Relaxed structures from a DFT study of interstitial H near the interface of amorphous SiO2 on amorphous InGaZnO4 (model 2)

They can include metastable forms and reference structures, such as a clean host or a free molecule. Learned potentials proposed many of the starting structures, and made any amorphous part.

A periodic cell (Ga20HIn20O150Si35Zn20, charge -1), relaxed in r2SCAN:
246
Lattice="11 0 0 0 11 0 0 0 26.7144" pbc="T T T"
In 0.027 9.02 0.02
O 6.988 1.454 0.124
In 8.425 5.814 0.083
O 3.536 9.05 0.129
Zn 9.016 1.134 0.189
O 7.231 3.978 0.527
Zn 10.703 3.502 0.653
O 6.717 6.938 0.718
O 6.838 9.518 0.871
O 9.769 10.52 0.923
Zn 5.933 0.209 1.052
Ga 2.557 10.526 1.079
O 9.76 7.762 1.219
Zn 2.693 7.575 1.25
O 9.488 2.368 1.73
O 3.989 6.243 1.679
O 4.233 0.041 1.782
Zn 2.306 2.578 1.761
O 1.452 9.186 1.793
O 1.619 0.849 2.111
O 0.959 4.075 2.079
O 9.07 5.33 2.062
In 8.539 9.199 2.205
Zn 10.748 6.509 2.296
Zn 10.56 0.74 2.396
In 7.905 3.457 2.557
In 5.748 6.664 2.582
O 1.518 6.848 2.911
O 3.534 3.341 2.953
O 6.576 1.994 3.249
In 2.876 5.27 3.204
O 7.498 7.656 3.413
O 8.956 10.817 3.449
Ga 4.557 10.271 3.466
Ga 1.633 8.599 3.624
O 6.767 5.08 3.652
O 3.536 8.764 3.685
O 6.365 10.199 3.698
Ga 8.513 5.999 3.818
Zn 4.826 2.412 4.01
In 0.113 3.627 3.953
Zn 1.915 0.813 4.204
O 0.168 1.621 4.193
Ga 7.381 0.67 4.292
O 10.11 6.771 4.321
O 9.138 4.104 4.354
O 4.463 6.298 4.414
O 3.843 0.644 4.461
O 0.898 10.022 4.593
Zn 10.048 0.119 5.116
O 1.631 4.708 5.052
Zn 6.896 8.692 5.077
Ga 5.769 5.214 5.361
O 8.577 1.405 5.509
O 1.817 7.823 5.525
Ga 3.747 7.756 5.459
O 4.612 3.684 5.566
O 5.04 9.081 5.929
O 8.347 9.648 5.98
Ga 2.822 3.66 6.117
In 0.239 6.452 6.057
O 6.702 6.78 6.078
O 6.106 1.024 6.218
O 2.412 1.839 6.256
In 8.905 3.317 6.346
Ga 1.067 9.532 6.45
In 4.246 0.149 6.519
O 7.001 4.321 6.538
O 10.981 0.04 6.89
O 10.922 3.139 6.921
O 9.521 5.466 6.978
O 4.044 6.739 7.039
Zn 7.808 0.4 7.164
Ga 0.853 1.596 7.285
Zn 6.091 2.716 7.28
O 2.668 9.904 7.253
O 10.831 8.358 7.4
Ga 7.756 5.925 7.454
Zn 5.647 7.859 7.475
Ga 9.011 8.887 7.493
O 2.848 4.17 7.869
O 8.013 2.209 8.006
O 1.105 6.155 8.093
Zn 10.981 4.554 8.298
O 7.926 7.643 8.279
Ga 3.022 6 8.353
O 4.291 0.714 8.6
O 8.432 10.217 8.69
Zn 3.292 2.56 8.89
O 1.471 1.753 9.009
O 5.374 8.86 9.037
O 5.457 3.08 9.064
O 7.279 5.303 9.209
Ga 0.639 7.771 9.224
In 3.478 9.747 9.177
O 9.634 4.133 9.576
O 2.582 7.716 9.569
Ga 8.573 2.612 9.678
O 4.197 5.751 9.823
Zn 9.963 10.528 9.883
Ga 5.695 4.665 9.975
O 0.635 9.559 9.989
In 7.164 8.904 10.098
O 9.879 1.426 10.187
O 10.273 7.04 10.194
Ga 8.843 5.774 10.252
In 5.225 1.354 10.462
Ga 0.52 2.187 10.508
O 3.65 2.718 10.844
O 7.385 2.193 11.076
O 0.946 3.91 11.068
Ga 3.672 7.104 11.117
O 3.512 10.71 11.052
O 7.887 7.183 11.194
O 6.184 10.605 11.232
O 8.842 9.754 11.399
Ga 2.698 3.978 11.693
H 8.966 4.969 11.74
O 5.958 4.724 11.82
O 5.297 7.81 11.792
In 1.58 10.239 11.789
O 0.846 1.188 11.999
In 7.805 0.427 12.27
Zn 10.589 4.714 12.278
O 2.962 5.77 12.252
In 9.65 7.979 12.258
O 2.767 8.438 12.318
In 4.605 9.654 12.547
Zn 6.965 3.36 12.755
In 6.67 6.443 12.759
O 10.866 6.46 12.955
Zn 1.526 7.236 13.216
O 0.278 9.183 13.285
O 6.187 1.717 13.372
O 2.656 3.483 13.465
O 10.364 3.293 13.711
In 1.135 2.008 13.88
O 8.174 7.439 13.87
O 2.089 10.931 13.915
O 7.989 4.465 13.968
O 8.435 0.005 14.114
O 5.312 10.45 14.245
In 3.47 5.167 14.277
O 5.255 6.332 14.416
Si 0.941 10.008 14.551
Si 5.52 0.982 14.671
Si 9.232 3.81 14.785
O 4.109 1.683 15.1
O 2.192 6.604 15.086
O 10.841 0.028 15.177
Si 8.163 7.814 15.445
Si 9.281 10.573 15.376
O 9.257 8.975 15.64
O 8.641 2.586 15.669
Si 5.289 7.336 15.724
O 4.03 8.344 15.69
O 1.45 9.025 15.722
O 1.638 2.573 15.758
O 6.619 8.216 15.789
O 9.988 4.772 15.888
O 6.409 1.198 16.019
Si 3.178 2.503 16.108
Si 2.516 7.874 16.052
O 3.918 4.064 16.17
Si 7.853 1.56 16.625
O 8.462 6.693 16.555
O 8.751 0.23 16.75
O 5.076 6.32 16.975
Si 9.444 5.58 17.176
Si 4.753 4.804 17.407
O 3.222 1.972 17.629
O 2.474 7.577 17.627
O 6.11 4.035 17.712
O 7.742 2.131 18.135
O 10.559 6.283 18.128
O 8.612 4.635 18.183
O 0.777 0.818 18.384
Si 7.422 3.638 18.581
Si 2.063 1.805 18.737
O 3.809 4.775 18.695
O 1.442 3.219 19.223
Si 2.569 7.95 19.192
O 9.924 9.791 19.251
Si 10.884 0.091 19.543
O 2.996 9.482 19.464
Si 10.861 6.582 19.701
O 1.145 7.551 19.824
O 2.933 1.118 19.924
O 3.674 7.062 19.944
O 7.198 3.719 20.167
Si 3.841 5.481 20.156
O 9.932 1.166 20.322
O 9.695 7.452 20.439
O 0.124 5.157 20.457
Si 2.586 10.657 20.509
Si 1.276 4.019 20.623
Si 9.317 9.022 20.59
O 0.988 10.586 20.631
O 5.259 5.333 20.855
O 7.721 9.098 20.94
O 2.655 4.791 21
Si 6.441 4.407 21.414
Si 9.416 0.625 21.773
O 1.016 2.894 21.761
O 9.846 10.015 21.82
O 7.794 0.577 21.891
O 3.23 10.554 21.956
Si 7.266 10.048 22.209
O 5.76 3.228 22.272
O 7.4 5.359 22.259
O 5.675 9.909 22.311
O 10.068 1.554 22.916
Si 4.414 10.611 23.027
Si 0.5 2.286 23.163
O 8.776 7.399 23.32
O 9.675 5.008 23.408
O 4.885 1.081 23.487
Si 8.289 5.855 23.512
Si 5.27 2.628 23.663
O 7.879 9.751 23.688
O 1.403 1.224 24.012
O 3.912 3.355 24.218
O 0.521 3.491 24.221
O 0.98 6.009 24.295
Si 8.884 8.652 24.347
O 3.851 9.857 24.323
Si 10.818 4.897 24.517
O 6.448 2.87 24.757
O 3.271 7.302 24.825
O 10.342 9.111 24.785
O 7.591 5.627 24.919
Si 2.087 6.364 25.419
O 5.609 8.362 25.424
Si 4.017 8.645 25.364
Si 1.207 1.267 25.643
Si 3.451 3.51 25.758
O 8.173 8.191 25.758
O 2.75 4.948 25.97
O 10.264 4.902 26.058
O 10.785 1.831 26.169
O 1.546 10.8 26.23
O 2.368 2.353 26.272
Si 6.37 2.921 26.382
Si 6.757 8.283 26.527
O 1.332 7.159 26.602
O 4.76 3.162 26.689

A periodic cell (Ga20HIn20O150Si35Zn20, net moment 1 μB), relaxed in r2SCAN:
246
Lattice="11 0 0 0 11 0 0 0 26.7144" pbc="T T T"
In 10.993 9.039 0.048
In 8.415 5.811 0.096
O 3.529 9.047 0.144
Zn 9.025 1.169 0.23
O 6.99 1.466 0.151
O 7.252 3.969 0.531
Zn 10.733 3.524 0.612
O 6.707 6.923 0.725
O 6.795 9.501 0.889
Zn 5.901 0.193 0.987
O 9.744 10.549 0.98
Ga 2.548 10.513 1.089
Zn 2.66 7.557 1.228
O 9.724 7.806 1.262
Zn 2.36 2.547 1.723
O 3.955 6.233 1.671
O 4.225 0.059 1.782
O 9.547 2.414 1.789
O 1.441 9.173 1.799
O 1.03 4.068 2.01
O 1.615 0.844 2.132
O 9.082 5.337 2.09
In 8.491 9.241 2.248
Zn 10.559 0.732 2.44
Zn 10.699 6.578 2.352
In 7.902 3.455 2.58
In 5.717 6.67 2.571
O 1.487 6.833 2.934
O 3.525 3.316 2.984
In 2.835 5.241 3.172
O 6.606 2.017 3.346
O 7.466 7.662 3.426
Ga 4.569 10.271 3.451
O 8.944 10.835 3.531
O 6.752 5.083 3.629
Ga 1.633 8.587 3.623
O 3.542 8.759 3.683
O 6.371 10.217 3.737
In 0.062 3.607 3.792
Ga 8.488 6.004 3.83
Zn 4.829 2.4 4.017
Zn 1.922 0.796 4.195
O 0.193 1.637 4.268
Ga 7.371 0.696 4.419
O 9.15 4.088 4.399
O 4.435 6.259 4.398
O 10.057 6.79 4.396
O 3.846 0.635 4.472
O 0.919 10.006 4.603
Zn 10.081 0.109 5.142
O 1.546 4.635 5.088
Zn 6.897 8.708 5.076
Ga 5.739 5.167 5.316
Ga 3.738 7.728 5.426
O 1.811 7.78 5.544
O 8.638 1.382 5.647
O 4.584 3.654 5.613
O 5.029 9.046 5.941
Ga 2.789 3.619 6.102
In 0.213 6.349 6.098
O 6.681 6.767 6.074
O 8.291 9.612 6.096
O 6.161 0.99 6.211
O 2.433 1.804 6.356
In 9.049 3.287 6.43
O 7.034 4.247 6.403
Ga 1.094 9.45 6.443
In 4.283 0.101 6.498
O 10.97 10.931 6.919
O 4.061 6.684 6.999
O 9.545 5.332 7.072
Zn 6.133 2.712 7.244
Zn 7.832 0.401 7.262
Ga 7.755 5.824 7.276
O 2.669 9.913 7.271
Ga 0.907 1.411 7.385
O 10.912 2.968 7.421
Zn 5.636 7.812 7.449
O 10.851 8.309 7.441
Ga 9.047 8.882 7.567
O 2.767 4.147 7.912
O 8.025 2.276 8.124
O 1.146 6.15 8.131
O 8.167 7.45 8.333
Zn 0.818 4.269 8.448
Ga 3.051 6.094 8.363
O 4.432 0.628 8.591
Zn 3.379 2.455 8.808
O 8.348 10.15 8.791
O 5.4 3.078 9.003
O 7.235 5.245 9.041
O 5.402 8.734 9.05
O 1.652 1.449 9.08
Ga 0.633 7.777 9.217
In 3.541 9.725 9.167
O 2.577 7.752 9.562
Ga 8.494 2.552 9.839
O 4.202 5.778 9.812
Ga 8.667 6.245 9.781
Ga 5.684 4.662 9.901
H 10.138 4.275 9.989
Zn 9.798 10.547 10.049
O 0.435 9.5 10.079
O 9.938 1.481 10.167
O 10.331 6.945 10.224
In 7.013 8.974 10.294
O 9.282 4.294 10.45
In 5.22 1.336 10.469
Ga 0.669 1.967 10.515
O 0.947 3.845 10.742
O 3.612 2.65 10.81
O 7.284 2.079 11.147
Ga 3.704 7.096 11.142
O 3.462 10.612 11.058
O 7.869 7.149 11.18
O 6.04 10.596 11.351
Ga 2.686 3.943 11.611
O 8.701 9.741 11.556
O 5.952 4.733 11.733
In 1.548 10.105 11.738
O 5.297 7.86 11.888
O 0.879 1.097 12.096
Zn 10.593 4.641 12.146
O 2.963 5.694 12.217
In 9.656 7.949 12.244
O 2.711 8.287 12.3
In 7.556 0.337 12.532
Zn 6.934 3.382 12.692
In 6.687 6.412 12.773
In 4.396 9.657 12.755
O 10.793 6.337 12.898
Zn 1.481 7.077 13.201
O 0.296 9.076 13.311
O 2.514 3.438 13.381
O 6.17 1.867 13.547
O 8.103 4.704 13.575
O 10.345 3.405 13.699
O 8.175 7.558 13.835
O 2.411 10.543 13.811
O 8.947 0.708 13.904
In 0.983 2.033 13.919
In 3.451 5.056 14.25
O 5.628 10.49 14.191
O 5.272 6.2 14.406
Si 1.126 9.865 14.496
Si 9.164 4.055 14.646
Si 5.605 0.996 14.798
O 0.151 0.069 15.035
O 2.177 6.493 15.092
Si 9.508 10.965 15.188
O 4.137 1.517 15.255
Si 8.17 8.08 15.365
O 8.985 9.461 15.362
O 8.281 3.004 15.503
O 4.03 8.233 15.606
O 1.654 2.497 15.75
Si 5.299 7.226 15.697
O 9.862 4.985 15.796
O 6.598 8.145 15.782
O 1.444 8.912 15.754
O 6.572 1.131 16.106
Si 2.529 7.764 16.056
Si 3.173 2.42 16.167
O 3.901 3.981 16.158
O 8.837 7.198 16.522
O 9.163 0.748 16.551
Si 7.964 1.826 16.557
O 5.108 6.224 16.956
Si 9.401 5.817 17.113
Si 4.664 4.75 17.434
O 2.56 7.524 17.638
O 3.184 1.965 17.701
O 5.926 3.895 17.882
O 8.259 5.038 17.95
O 7.955 2.391 18.066
O 10.565 6.182 18.174
O 0.757 0.795 18.411
Si 7.401 3.818 18.558
O 3.636 4.846 18.649
Si 2.021 1.786 18.804
Si 2.582 7.932 19.205
O 1.396 3.203 19.264
O 9.868 9.786 19.254
O 2.999 9.47 19.462
Si 10.858 0.061 19.563
Si 10.86 6.563 19.73
O 1.133 7.55 19.786
O 2.887 1.097 19.991
O 3.651 7.054 20.019
O 7.37 3.863 20.164
Si 3.801 5.461 20.15
O 9.932 1.151 20.349
O 9.688 7.441 20.444
O 0.132 5.164 20.522
Si 2.559 10.614 20.536
Si 9.288 9.005 20.604
O 0.961 10.51 20.627
Si 1.262 4.003 20.668
O 5.265 5.249 20.719
O 2.662 4.745 21.035
O 7.696 9.069 20.958
Si 6.486 4.456 21.389
Si 9.393 0.608 21.79
O 0.99 2.872 21.789
O 9.82 9.996 21.832
O 7.77 0.56 21.881
O 3.19 10.49 21.987
Si 7.238 10.035 22.215
O 5.847 3.255 22.253
O 7.33 5.483 22.27
O 5.648 9.896 22.31
O 10.037 1.532 22.942
Si 4.4 10.62 23.026
Si 0.462 2.275 23.187
O 4.875 1.113 23.401
O 9.619 5.005 23.401
O 8.804 7.424 23.356
Si 8.259 5.897 23.526
Si 5.301 2.644 23.626
O 7.844 9.758 23.701
O 1.386 1.226 24.027
O 3.947 3.378 24.188
O 0.472 3.493 24.23
O 0.941 6.019 24.27
Si 8.87 8.687 24.372
O 3.884 9.922 24.376
Si 10.777 4.909 24.499
O 6.461 2.845 24.752
O 3.22 7.353 24.797
O 10.313 9.184 24.82
O 7.564 5.657 24.933
Si 2.054 6.385 25.387
O 5.586 8.333 25.434
Si 4.002 8.662 25.369
Si 1.212 1.273 25.655
Si 3.463 3.537 25.722
O 8.161 8.211 25.779
O 2.746 4.969 25.915
O 10.239 4.922 26.048
O 10.793 1.84 26.193
O 1.54 10.809 26.25
O 2.388 2.367 26.253
Si 6.376 2.929 26.375
Si 6.738 8.27 26.535
O 1.3 7.162 26.585
O 4.766 3.198 26.671

A periodic cell (Ga20HIn20O150Si35Zn20, charge +1), relaxed in HSE06:
246
Lattice="11 0 0 0 11 0 0 0 26.7144" pbc="T T T"
In 8.356 5.692 0.042
O 6.971 1.409 0.136
In 0.008 9.043 0.062
O 3.547 9.063 0.12
Zn 9.022 1.154 0.211
O 7.24 3.897 0.526
Zn 10.73 3.512 0.598
O 6.735 6.867 0.731
Zn 5.884 0.09 0.9
O 6.827 9.433 0.906
O 9.756 10.558 0.987
Ga 2.563 10.526 1.091
Zn 2.699 7.575 1.211
O 9.797 7.865 1.339
Zn 2.363 2.571 1.706
O 3.997 6.269 1.703
O 4.248 0.032 1.784
O 9.534 2.409 1.77
O 1.485 9.175 1.803
O 1.012 4.082 2.004
O 1.649 0.859 2.143
O 9.075 5.335 2.059
Zn 10.748 6.544 2.305
In 8.526 9.24 2.258
Zn 10.58 0.742 2.417
In 7.918 3.443 2.584
In 5.762 6.665 2.586
O 3.513 3.339 2.984
O 1.517 6.832 2.952
In 2.878 5.266 3.171
O 6.63 2.037 3.386
O 7.49 7.656 3.448
Ga 4.579 10.283 3.461
O 8.944 10.811 3.55
O 6.786 5.085 3.643
Ga 1.663 8.598 3.62
O 3.561 8.774 3.716
In 0.08 3.611 3.776
Ga 8.519 6.001 3.796
O 6.37 10.209 3.783
Zn 4.833 2.413 4.002
Zn 1.929 0.824 4.225
O 0.179 1.651 4.227
Ga 7.382 0.682 4.409
O 9.18 4.07 4.393
O 4.474 6.271 4.409
O 10.092 6.725 4.405
O 3.868 0.641 4.489
O 0.94 10.017 4.6
Zn 10.107 0.139 5.135
O 1.56 4.631 5.064
Zn 6.908 8.706 5.109
Ga 5.766 5.165 5.323
Ga 3.747 7.73 5.437
O 1.819 7.804 5.539
O 4.601 3.666 5.586
O 8.626 1.355 5.651
In 0.318 6.312 6.023
O 5.036 9.03 5.979
Ga 2.799 3.609 6.1
O 6.692 6.759 6.127
O 8.286 9.583 6.176
O 6.161 0.978 6.252
O 2.361 1.814 6.293
In 9.034 3.248 6.404
O 7.074 4.25 6.415
Ga 1.115 9.512 6.436
In 4.304 0.085 6.499
O 0.006 10.996 6.906
O 4.024 6.676 7.008
O 9.581 5.318 7.109
Zn 6.152 2.711 7.244
Zn 7.839 0.377 7.28
Ga 7.774 5.824 7.307
O 2.698 9.911 7.277
Ga 0.879 1.516 7.409
O 10.852 3.033 7.469
Zn 5.589 7.765 7.476
O 10.896 8.387 7.476
Ga 9.064 8.854 7.626
O 2.85 4.082 7.867
O 1.161 6.124 8.022
O 8.03 2.253 8.137
Ga 3.013 5.904 8.285
O 8.293 7.381 8.405
O 4.417 0.633 8.593
Zn 10.931 4.631 8.597
Zn 3.302 2.472 8.857
O 8.345 10.1 8.855
O 5.413 3.077 8.996
O 7.096 5.333 9.036
O 1.622 1.411 9.101
Ga 0.718 7.82 9.12
O 5.433 8.723 9.066
In 3.589 9.726 9.158
O 2.561 7.815 9.558
Ga 8.552 2.634 9.829
O 4.108 5.76 9.807
Ga 8.614 6.105 9.848
Ga 5.6 4.66 9.894
O 10.505 6.626 9.94
Zn 9.747 10.562 10.132
O 9.924 1.475 10.217
O 9.329 4.325 10.248
In 7.011 8.973 10.322
O 0.245 9.315 10.284
In 5.282 1.391 10.388
Ga 0.656 1.975 10.527
O 3.686 2.682 10.831
O 0.974 3.774 10.914
H 10.759 6.541 10.923
O 3.401 10.566 11.04
O 7.297 2.111 11.127
Ga 3.669 7.087 11.12
O 8.001 7.165 11.233
O 6.005 10.642 11.3
O 8.598 9.776 11.649
Ga 2.693 3.911 11.666
O 5.942 4.78 11.711
In 1.526 10.063 11.75
O 5.31 7.862 11.845
Zn 10.426 4.521 11.982
O 0.874 1.059 12.106
O 2.954 5.686 12.242
O 2.72 8.269 12.296
O 10.785 6.425 12.397
In 7.468 0.402 12.543
In 9.539 8.12 12.505
Zn 6.906 3.404 12.649
In 4.376 9.667 12.705
In 6.666 6.423 12.76
Zn 1.444 7.047 13.151
O 2.59 3.421 13.44
O 0.296 8.985 13.393
O 6.132 1.908 13.54
O 8.091 4.698 13.545
O 10.35 3.474 13.681
O 2.384 10.487 13.8
O 8.902 0.691 13.891
In 0.977 2.075 13.877
O 8.128 7.492 13.942
O 5.602 10.524 14.125
In 3.436 5.086 14.276
O 5.258 6.223 14.403
Si 1.114 9.856 14.536
Si 9.146 4.074 14.632
Si 5.569 1.017 14.777
O 0.111 0.054 15.004
O 2.107 6.523 15.042
Si 9.475 10.96 15.172
O 4.107 1.512 15.251
O 8.953 9.445 15.317
O 8.314 2.996 15.495
Si 8.113 8.088 15.456
O 3.988 8.21 15.611
O 1.611 2.457 15.727
Si 5.262 7.222 15.716
O 9.801 5.066 15.753
O 6.543 8.166 15.835
O 1.429 8.939 15.814
O 6.557 1.14 16.064
Si 2.486 7.755 16.06
Si 3.129 2.411 16.152
O 3.845 3.981 16.156
O 9.124 0.719 16.539
Si 7.948 1.818 16.537
O 8.792 7.236 16.617
O 5.072 6.196 16.946
Si 9.367 5.823 17.13
Si 4.636 4.723 17.434
O 2.528 7.456 17.625
O 3.147 1.957 17.68
O 5.912 3.87 17.83
O 8.235 5.009 17.93
O 7.931 2.372 18.044
O 10.545 6.146 18.177
O 0.747 0.776 18.417
Si 7.371 3.794 18.536
O 3.644 4.811 18.67
Si 2.013 1.759 18.808
Si 2.568 7.893 19.188
O 1.401 3.173 19.281
O 9.872 9.765 19.256
O 2.981 9.432 19.418
Si 10.861 0.036 19.572
Si 10.852 6.532 19.733
O 1.127 7.51 19.775
O 2.901 1.052 19.962
O 3.647 7.032 20.001
O 7.326 3.841 20.134
Si 3.795 5.445 20.164
O 9.939 1.122 20.359
O 9.691 7.42 20.44
O 0.123 5.134 20.517
Si 2.568 10.572 20.508
Si 9.298 8.984 20.603
O 0.973 10.482 20.621
Si 1.259 3.983 20.675
O 5.25 5.245 20.751
O 2.648 4.739 21.041
O 7.711 9.046 20.96
Si 6.481 4.442 21.38
Si 9.407 0.58 21.799
O 0.992 2.861 21.8
O 9.834 9.97 21.831
O 7.789 0.528 21.902
O 3.218 10.428 21.947
O 7.364 5.463 22.225
Si 7.265 10.002 22.224
O 5.864 3.244 22.257
O 5.677 9.868 22.309
O 10.049 1.506 22.947
Si 4.416 10.588 22.994
Si 0.464 2.261 23.192
O 4.856 1.093 23.353
O 9.63 4.984 23.396
O 8.823 7.389 23.362
Si 8.267 5.868 23.498
Si 5.298 2.612 23.607
O 7.864 9.714 23.711
O 1.391 1.218 24.033
O 3.951 3.352 24.178
O 0.469 3.477 24.238
O 0.95 5.999 24.286
Si 8.887 8.644 24.382
O 3.92 9.895 24.352
Si 10.782 4.896 24.495
O 6.448 2.783 24.747
O 3.232 7.342 24.797
O 10.318 9.15 24.848
O 7.537 5.607 24.883
Si 2.071 6.374 25.388
Si 4.024 8.648 25.356
O 5.602 8.302 25.459
Si 1.215 1.273 25.655
Si 3.47 3.523 25.705
O 8.184 8.142 25.786
O 2.776 4.963 25.909
O 10.223 4.913 26.039
O 10.798 1.831 26.194
O 2.383 2.374 26.251
O 1.547 10.818 26.263
Si 6.358 2.865 26.364
Si 6.766 8.211 26.541
O 1.327 7.147 26.594
O 4.76 3.164 26.662

A periodic cell (Ga20HIn20O150Si35Zn20, charge +1), relaxed in HSE06:
246
Lattice="11 0 0 0 11 0 0 0 26.7144" pbc="T T T"
In 8.361 5.712 0.036
O 6.977 1.426 0.144
In 0.009 9.062 0.057
O 3.546 9.08 0.123
Zn 9.027 1.175 0.22
O 7.245 3.913 0.52
Zn 10.741 3.53 0.586
O 6.734 6.882 0.725
Zn 5.888 0.107 0.907
O 6.83 9.45 0.901
O 9.759 10.576 0.989
Ga 2.563 10.539 1.099
Zn 2.696 7.593 1.214
O 9.793 7.881 1.322
Zn 2.377 2.569 1.71
O 3.995 6.285 1.689
O 4.249 0.051 1.787
O 9.551 2.435 1.782
O 1.481 9.188 1.809
O 1.03 4.09 1.989
O 9.079 5.351 2.048
O 1.653 0.867 2.156
Zn 10.748 6.572 2.297
In 8.527 9.254 2.253
Zn 10.585 0.745 2.425
In 7.915 3.462 2.579
In 5.759 6.68 2.578
O 3.534 3.352 2.969
O 1.518 6.846 2.956
In 2.877 5.271 3.15
O 6.633 2.054 3.382
O 7.49 7.675 3.434
Ga 4.58 10.305 3.465
O 8.94 10.825 3.549
O 6.787 5.102 3.634
Ga 1.66 8.617 3.629
In 0.059 3.6 3.733
O 3.561 8.794 3.713
Ga 8.518 6.018 3.784
O 6.371 10.23 3.785
Zn 4.837 2.427 4.005
O 0.168 1.655 4.229
Zn 1.92 0.833 4.256
Ga 7.385 0.704 4.411
O 9.181 4.093 4.384
O 4.475 6.285 4.393
O 10.089 6.768 4.37
O 3.868 0.658 4.501
O 0.928 10.026 4.618
O 1.558 4.624 5.032
Zn 10.095 0.136 5.142
Zn 6.93 8.726 5.102
Ga 5.767 5.187 5.321
Ga 3.755 7.746 5.424
O 1.824 7.824 5.53
O 4.597 3.683 5.583
O 8.629 1.381 5.652
In 0.344 6.301 5.941
O 5.046 9.043 5.97
Ga 2.793 3.611 6.083
O 6.713 6.786 6.1
O 8.307 9.605 6.178
O 6.164 0.998 6.254
O 2.326 1.829 6.283
In 9.034 3.273 6.408
O 7.073 4.274 6.411
In 4.322 0.081 6.502
Ga 1.102 9.519 6.465
O 10.993 0.017 6.911
O 9.598 5.341 7.038
O 4.066 6.672 6.98
Zn 6.155 2.735 7.247
Zn 7.841 0.394 7.285
Ga 7.8 5.862 7.287
O 2.705 9.916 7.262
Ga 0.852 1.542 7.414
O 10.836 3.067 7.521
Zn 5.614 7.782 7.46
O 10.901 8.447 7.565
Ga 9.06 8.874 7.647
O 2.843 4.071 7.86
O 1.235 6.17 7.9
O 8.019 2.259 8.147
Ga 3.05 5.89 8.24
O 8.306 7.388 8.398
Zn 10.985 4.725 8.534
O 4.399 0.641 8.594
Zn 3.28 2.457 8.849
O 8.299 10.104 8.867
O 5.408 3.101 8.999
O 7.12 5.348 9.005
O 1.603 1.377 9.097
O 5.388 8.721 9.051
In 3.549 9.724 9.15
Ga 0.64 7.677 9.152
O 2.475 7.84 9.619
O 4.125 5.792 9.777
O 10.554 6.311 9.831
Ga 8.51 2.587 9.859
Ga 5.63 4.692 9.877
Ga 8.66 6.052 9.852
O 9.904 1.432 10.205
Zn 9.654 10.542 10.196
In 6.942 8.959 10.335
In 5.275 1.411 10.373
Ga 0.638 1.92 10.531
O 9.102 4.245 10.474
O 10.987 9.066 10.549
O 3.648 2.659 10.818
O 0.927 3.703 10.968
O 3.297 10.526 11.027
O 7.246 2.04 11.148
Ga 3.662 7.076 11.115
O 8.045 7.175 11.193
H 10.922 6.359 11.297
O 5.898 10.636 11.308
Ga 2.654 3.874 11.671
O 5.967 4.791 11.696
O 8.47 9.802 11.672
O 5.329 7.857 11.823
In 1.472 9.974 11.764
Zn 10.314 4.353 12.002
O 0.825 0.981 12.107
O 2.94 5.656 12.227
O 10.838 6.359 12.313
O 2.744 8.238 12.335
In 9.597 8.18 12.346
In 7.358 0.37 12.608
Zn 6.931 3.402 12.624
In 6.727 6.426 12.734
In 4.353 9.677 12.685
Zn 1.481 7.023 13.198
O 2.604 3.379 13.445
O 0.309 8.875 13.459
O 6.113 1.962 13.594
O 8.128 4.665 13.563
O 10.359 3.399 13.727
O 2.361 10.464 13.8
O 8.861 0.651 13.903
In 1.002 2.004 13.877
O 8.243 7.478 13.868
O 5.607 10.555 14.098
In 3.47 5.046 14.254
O 5.28 6.185 14.356
Si 1.114 9.815 14.562
Si 9.157 4.02 14.665
Si 5.56 1.032 14.802
O 0.099 0.016 14.993
O 2.139 6.493 15.052
Si 9.461 10.934 15.176
O 4.087 1.477 15.28
O 8.977 9.415 15.346
Si 8.166 8.04 15.393
O 8.293 2.972 15.528
O 4.024 8.179 15.587
O 1.607 2.433 15.73
Si 5.297 7.185 15.666
O 6.583 8.122 15.724
O 9.837 5.005 15.777
O 1.473 8.923 15.844
O 6.545 1.111 16.093
Si 2.529 7.732 16.066
Si 3.121 2.403 16.166
O 3.856 3.964 16.154
O 9.125 0.695 16.547
Si 7.941 1.785 16.562
O 8.791 7.173 16.573
O 5.122 6.167 16.906
Si 9.378 5.785 17.131
Si 4.655 4.712 17.426
O 2.59 7.439 17.63
O 3.145 1.971 17.699
O 5.915 3.848 17.849
O 8.248 4.973 17.936
O 7.925 2.335 18.071
O 10.542 6.142 18.183
O 0.745 0.78 18.419
Si 7.377 3.767 18.55
O 3.655 4.838 18.653
Si 2.006 1.765 18.818
Si 2.587 7.897 19.189
O 1.394 3.181 19.284
O 9.863 9.773 19.256
O 2.997 9.438 19.415
Si 10.861 0.036 19.571
Si 10.861 6.542 19.731
O 1.132 7.526 19.746
O 2.89 1.058 19.975
O 3.647 7.037 20.028
O 7.342 3.827 20.148
Si 3.808 5.448 20.158
O 9.949 1.128 20.363
O 9.702 7.429 20.444
O 0.145 5.154 20.527
Si 2.569 10.57 20.507
Si 9.299 8.99 20.607
O 0.974 10.467 20.611
Si 1.269 3.992 20.679
O 5.27 5.247 20.728
O 2.671 4.728 21.034
O 7.712 9.051 20.964
Si 6.491 4.446 21.38
Si 9.41 0.588 21.8
O 0.997 2.872 21.805
O 9.835 9.978 21.833
O 7.792 0.538 21.898
O 3.214 10.424 21.948
O 7.37 5.474 22.219
Si 7.264 10.013 22.223
O 5.861 3.26 22.262
O 5.676 9.882 22.309
O 10.05 1.516 22.948
Si 4.412 10.598 22.993
Si 0.465 2.272 23.195
O 4.848 1.107 23.343
O 9.637 5.001 23.389
O 8.825 7.404 23.358
Si 8.272 5.881 23.492
Si 5.294 2.622 23.608
O 7.862 9.728 23.711
O 1.391 1.228 24.036
O 3.95 3.364 24.181
O 0.47 3.489 24.238
O 0.957 6.013 24.282
Si 8.887 8.659 24.378
O 3.918 9.911 24.355
Si 10.787 4.911 24.49
O 6.445 2.785 24.747
O 3.235 7.357 24.801
O 10.317 9.167 24.844
O 7.543 5.616 24.877
Si 2.073 6.387 25.39
Si 4.023 8.664 25.359
O 5.601 8.321 25.458
Si 1.217 1.285 25.658
Si 3.471 3.536 25.708
O 8.183 8.154 25.78
O 2.776 4.975 25.911
O 10.227 4.931 26.032
O 10.799 1.846 26.195
O 2.386 2.383 26.253
O 1.545 10.831 26.27
Si 6.36 2.878 26.364
Si 6.767 8.228 26.538
O 1.327 7.162 26.593
O 4.763 3.178 26.663
